Ni3ZnO7 (R-3)

The starting structure is a guess, made by putting other elements into another crystal's structure, and relaxing or resizing it with learned potentials.

The geometry is from HSE06 (VASP, 520 eV cutoff) under symmetry constraints. Single-point runs followed with OFR2 (VASP). Values from r2SCAN (VASP) and the machine-learned potential PET-MAD-S 1.6 follow a separate relaxation.

Computing times, on virtual CPUs of a shared Intel Xeon server
Method | k-points | One run
HSE06 (VASP) | 2×2×2 | 7.3 min on 16 CPUs
r2SCAN (VASP) | 4×4×4 | 4.3 min on 6 CPUs
OFR2 (VASP) | 4×4×4 | 3.1 min on 4 CPUs
revTPSS (VASP) | 4×4×4 | 5.8 min on 4 CPUs
DD-RSH-CAM (VASP) | 2×2×2 | 7.5 min on 16 CPUs
PET-MAD-S 1.6 | n/a | under 1 s on 1 CPU
One run is the wall time to compute the 22-atom cell from scratch, at fixed geometry with those k-points, plus any analysis of its bands, orbitals and charges, which differs between methods. One run of DD-RSH-CAM (VASP) leaves out the run for its permittivity. Semilocal runs correct the energies, forces and stresses of HSE06 (VASP) for a coarse k-mesh, and a single run's time leaves them out.

The properties listed below are for a state with no moment on Ni. OFR2 is an orbital-free form of r2SCAN, made for metals, which takes the density's Laplacian in place of the kinetic energy density. OFR2 typically makes a semiconductor's gap 1.0 eV too narrow. The HSE06 k-mesh is coarse, which can put its gap about 0.1 eV off.

The crystal is trigonal, R-3 (No. 148, hexagonal axes), with a = 7.345 Å, c = 14.314 Å. Its sites are O 6c (0, 0, 0.2657), 18f (0.0955, 0.4738, 0.0653), 18f (0.2643, 0.2113, 0.0707); Ni 18f (0.2858, 0.4264, 0.0002); Zn 6c (0, 0, 0.1267). Zn has 4 O at 1.95 to 1.99 Å; Ni has 6 O at 1.81 to 1.89 Å.

Property | Method and value
Band gap (eV) | HSE06 gives 2.66, r2SCAN gives 1.15, OFR2 gives 0.97
Formation energy (eV/atom) | HSE06 gives −0.847, r2SCAN gives −1.040
Volume per atom (Å³) | HSE06 gives 10.13, r2SCAN gives 10.06, PET-MAD-S 1.6 gives 10.03
Bulk modulus (GPa) | PET-MAD-S 1.6 gives 113
Harmonic-mean electron mass (m_e) | r2SCAN gives 1.500

At 0 K, PET-MAD-S 1.6 finds no imaginary vibration at the zone centre.